Relaxed point defects in Cd2Al4S7 (Cmm2)

Each is one defect in a periodic cell, named by the atoms that it adds and removes. Nearby atoms may have rearranged, and its site needn't be the most stable one. Unless it was free, the lattice is the bulk crystal's, which may come from another functional.

One Cd vacancy (Al24Cd11S42), relaxed in r2SCAN+rVV10:
77
Lattice="0 0 10.2343 -11.2137 -7.5885 0 0 -15.177 10.2343" pbc="T T T"
Al -5.612 -3.808 1.518
S -9.434 -9.473 2.708
S -5.526 -5.631 2.776
S -1.725 -2.063 2.862
Al -11.196 -13.245 3.832
Al -7.523 -9.508 3.781
Al -7.522 -5.672 3.781
S -7.455 -7.59 5.046
S -7.466 -11.351 5.249
S -11.197 -11.42 5.279
S -3.724 -3.818 5.298
Cd -2.446 -7.59 6.023
Cd -9.838 -7.589 6.064
Cd -5.072 -7.589 6.094
Al -9.311 -11.375 6.626
Al -5.631 -11.344 6.63
Al -5.631 -3.835 6.63
Al -1.835 -3.823 6.641
S -5.669 -13.217 7.843
S -9.246 -17.13 7.876
S -9.246 -13.225 7.877
S -9.403 -9.543 7.879
S -5.539 -9.533 7.909
S -1.927 -9.525 7.894
S -1.927 -5.655 7.894
S -5.539 -5.646 7.909
S -1.769 -1.964 7.868
Al -3.725 -13.179 8.893
Al -11.188 -17.105 8.952
Al -11.188 -13.251 8.952
Al -7.484 -9.457 9.018
Al -7.484 -5.721 9.018
S -3.797 -15.178 10.056
S -0.01 -7.59 10.193
S -7.543 -7.589 10.277
S -11.185 -18.95 10.38
S -7.461 -18.987 10.387
S -11.185 -11.406 10.38
S -7.461 -11.368 10.388
S -3.721 -11.415 10.397
S -3.721 -3.763 10.397
Cd -6.237 -15.178 11.068
Cd -5.135 -7.59 11.13
Cd -2.503 -7.59 11.107
Cd -8.85 -15.178 11.257
Al -1.832 -11.32 11.698
Al -1.833 -3.858 11.698
Al -9.315 -19.035 11.772
Cd -2.071 -15.178 11.82
Al -5.612 -11.371 11.752
Al -9.315 -11.322 11.772
S -9.433 -20.884 12.941
S -9.253 -17.154 13
S -5.616 -17.103 12.963
S -5.616 -13.253 12.963
S -9.253 -13.203 13
S -5.526 -9.548 13.011
S -1.932 -9.527 12.994
S -1.932 -5.652 12.993
S -1.724 -13.116 13.096
Al -3.746 -17.171 14.136
Al -11.196 -17.111 14.066
Al -3.746 -13.185 14.136
S -11.21 -15.178 15.297
S -3.693 -15.178 15.288
S -7.466 -19.005 15.484
S -11.196 -18.937 15.513
S -3.724 -11.362 15.532
Cd -6.17 -15.177 16.219
Cd -8.795 -15.178 16.303
Cd -1.247 -15.178 16.275
Al -9.311 -18.981 16.861
Al -1.835 -11.357 16.875
S -9.403 -20.813 18.114
S -5.67 -17.138 18.077
S -1.769 -13.216 18.102
Al -3.725 -17.177 19.127
